Relaxed structures: Fm-3m Cs2PbCl6(111) on R-3m Sb2Te2Se(0001)

1 cell of Cs2PbCl6(111) on 3 of Sb2Te2Se(0001), with [1-10] along [10-10]; the film is strained by −0.9% and −0.9% in the plane and +0.7% along its normal. The learned potential PET-MAD placed the film on the substrate, for up to three pairs of terminations. DFT then relaxed up to 6 Å on each side of the interface, with the rest of the substrate held and the rest of the film rigid, and the same atoms of each slab alone.

The interface (24 Cl, 8 Cs, 4 Pb, 18 Sb, 9 Se and 18 Te atoms), relaxed in r2SCAN+rVV10:
81
Lattice="0 7.273 0 -6.2986 -3.6365 0 0 0 64.8" pbc="T T F"
Te -4.194 -0.001 6.502
Te -6.294 3.635 6.502
Te -2.095 3.635 6.502
Sb -6.295 1.214 8.226
Sb -2.096 1.213 8.226
Sb -4.195 4.85 8.226
Se -6.293 -1.21 10.022
Se -4.193 2.427 10.022
Se -2.094 6.063 10.022
Sb -4.199 0 11.816
Sb 0 0 11.816
Sb -2.099 3.636 11.816
Te -4.199 -2.424 13.55
Te -2.099 1.212 13.55
Te 0 4.849 13.55
Te -2.099 -1.212 16.659
Te -4.199 2.424 16.659
Te 0 2.424 16.659
Sb -4.199 0 18.394
Sb 0 0 18.394
Sb -2.099 3.636 18.394
Se -4.199 -2.424 20.175
Se -2.099 1.212 20.175
Se 0 4.849 20.175
Sb -2.099 -1.212 21.956
Sb -4.199 2.424 21.956
Sb 0 2.424 21.956
Te -4.199 0 23.691
Te 0 0 23.691
Te -2.099 3.636 23.691
Te -4.199 -2.424 26.8
Te -2.099 1.212 26.8
Te 0 4.849 26.8
Sb -2.099 -1.212 28.534
Sb -4.199 2.424 28.534
Sb 0 2.424 28.534
Se -6.293 -3.632 30.308
Se -4.209 0.002 30.308
Se -2.097 3.632 30.308
Sb -6.297 1.248 32.118
Sb -2.14 1.195 32.117
Sb -4.172 4.826 32.117
Te -0.006 2.419 33.77
Te -2.102 -1.209 33.872
Te -4.198 2.425 33.859
Cl -3.051 4.379 37.137
Cl -3.039 0.745 37.164
Cl -6.205 2.568 37.167
Cs -6.185 -1.057 37.503
Pb -4.093 2.571 38.622
Cl -5.116 -2.918 40.157
Cs -1.989 -1.061 40.242
Cl -5.115 0.796 40.166
Cl -2.035 2.579 40.156
Cl -4.063 -1.066 43.226
Cl -0.962 0.741 43.231
Cs -4.09 2.58 43.182
Cl -0.946 4.428 43.229
Pb -1.993 -1.056 44.702
Cs -6.19 -1.056 46.218
Cl -3.035 0.735 46.173
Cl -6.217 2.59 46.172
Cl -3.017 4.416 46.171
Cs -1.991 -1.056 49.216
Cl -5.145 -2.845 49.263
Cl -5.161 0.741 49.265
Cl -1.964 2.57 49.26
Pb -6.192 -1.056 50.736
Cl -4.118 -1.046 52.206
Cl -0.917 0.78 52.205
Cl -0.936 4.372 52.207
Cs -4.091 2.58 52.252
Cs -6.186 -1.05 55.229
Cl -3.056 0.803 55.322
Cl -6.149 2.582 55.321
Cl -3.059 4.372 55.321
Pb -4.087 2.586 56.82
Cs -1.99 -1.051 58.195
Cl -5.134 -2.88 58.258
Cl -5.133 0.781 58.259
Cl -2.003 2.587 58.262

The strained slab of Fm-3m Cs2PbCl6(111) alone (24 Cl, 8 Cs and 4 Pb atoms), relaxed in r2SCAN+rVV10:
36
Lattice="0 7.273 0 -6.2986 -3.6365 0 0 0 34.56" pbc="T T F"
Cs -6.19 -1.051 6.825
Cl -3.041 0.774 6.757
Cl -6.185 2.585 6.757
Cl -3.045 4.402 6.759
Pb -4.091 2.586 8.184
Cl -5.123 -2.904 9.692
Cl -5.12 0.799 9.69
Cl -2.03 2.587 9.692
Cs -1.992 -1.051 9.77
Cs -4.091 2.583 12.746
Cl -4.064 -1.063 12.79
Cl -0.963 0.744 12.795
Cl -0.946 4.431 12.793
Pb -1.994 -1.053 14.265
Cl -3.036 0.738 15.737
Cl -6.218 2.593 15.735
Cl -3.017 4.419 15.735
Cs -6.191 -1.053 15.782
Cl -5.145 -2.842 18.827
Cs -1.992 -1.053 18.78
Cl -5.162 0.744 18.829
Cl -1.964 2.573 18.824
Pb -6.193 -1.053 20.299
Cl -4.118 -1.044 21.769
Cl -0.918 0.783 21.769
Cs -4.091 2.583 21.816
Cl -0.936 4.374 21.771
Cs -6.187 -1.048 24.793
Cl -3.057 0.805 24.886
Cl -6.149 2.585 24.885
Cl -3.06 4.374 24.885
Pb -4.088 2.589 26.384
Cl -5.135 -2.877 27.822
Cs -1.991 -1.048 27.758
Cl -5.134 0.783 27.823
Cl -2.004 2.59 27.826
